Relaxed surfaces of Sc4Ru2PbBa (Cmcm)

Miller indices refer to the conventional cell with roughly a = 4.7 Å, b = 35.2 Å, c = 4.7 Å. A slab's termination, or an adsorbate's site, needn't be the most stable one. Unless it was free, the lattice is the bulk crystal's, which may come from another functional.

A (010) slab (2 Ba, 2 Pb, 4 Ru and 8 Sc atoms), relaxed in r2SCAN+rVV10:
16
Lattice="4.6581 0 0 0 4.6587 0 0 0 30.6203" pbc="T T F"
Ba 3.494 0 7.885
Pb 1.165 2.329 9.085
Sc 1.165 0 11.043
Sc 3.494 2.329 11.048
Ru 3.494 0 12.585
Ru 1.165 2.329 12.61
Sc 1.165 0 14.031
Sc 3.494 2.329 14.046
Sc 3.494 0 16.589
Sc 1.165 2.329 16.574
Ru 1.165 0 18.035
Ru 3.494 2.329 18.01
Sc 3.494 0 19.578
Sc 1.165 2.329 19.572
Pb 3.494 2.329 21.535
Ba 1.165 0 22.736

A (010) slab with Pb2Ru4Sc10 beyond the crystal's formula (2 Ba, 4 Pb, 8 Ru and 18 Sc atoms), relaxed in r2SCAN+rVV10:
32
Lattice="4.6587 0 0 0 9.3162 0 0 0 30.6203" pbc="T T F"
Ba 0 3.498 7.845
Sc 0 8.153 8.708
Pb 2.329 0.981 8.904
Pb 2.329 6.014 8.888
Sc 0 1.17 11.028
Sc 2.329 3.498 11.005
Sc 0 5.821 11.021
Sc 2.329 8.151 11.083
Ru 0 3.494 12.532
Ru 2.329 1.175 12.598
Ru 2.329 5.813 12.586
Ru 0 8.153 12.568
Sc 0 1.176 14.03
Sc 2.329 3.502 14.003
Sc 0 5.812 14.022
Sc 2.329 8.143 14.041
Sc 2.329 1.173 16.579
Sc 0 3.504 16.598
Sc 2.329 5.814 16.617
Sc 0 8.141 16.59
Ru 2.329 3.503 18.034
Ru 2.329 8.141 18.022
Ru 0 1.163 18.053
Ru 0 5.822 18.088
Sc 2.329 1.165 19.538
Sc 0 3.495 19.599
Sc 2.329 5.818 19.615
Sc 0 8.147 19.592
Pb 2.329 3.302 21.732
Pb 2.329 8.335 21.716
Sc 0 1.163 21.912
Ba 0 5.818 22.776

A (010) slab with Ru4Sc8 beyond the crystal's formula (2 Ba, 2 Pb, 8 Ru and 16 Sc atoms), relaxed in r2SCAN+rVV10:
28
Lattice="4.6581 0 0 0 4.6587 0 0 0 41.8343" pbc="T T F"
Sc 1.165 0 7.899
Sc 3.494 2.329 7.909
Ru 3.494 0 9.369
Ru 1.165 2.329 9.368
Sc 1.165 0 10.884
Sc 3.494 2.329 10.902
Sc 3.494 0 13.464
Sc 1.165 2.329 13.465
Ru 1.165 0 14.927
Ru 3.494 2.329 14.899
Sc 3.494 0 16.456
Sc 1.165 2.329 16.457
Pb 3.494 2.329 18.44
Ba 1.165 0 19.593
Ba 3.494 2.329 22.241
Pb 1.165 0 23.395
Sc 3.494 0 25.378
Sc 1.165 2.329 25.378
Ru 1.165 0 26.935
Ru 3.494 2.329 26.907
Sc 3.494 0 28.37
Sc 1.165 2.329 28.37
Sc 1.165 0 30.932
Sc 3.494 2.329 30.951
Ru 3.494 0 32.466
Ru 1.165 2.329 32.466
Sc 1.165 0 33.926
Sc 3.494 2.329 33.936
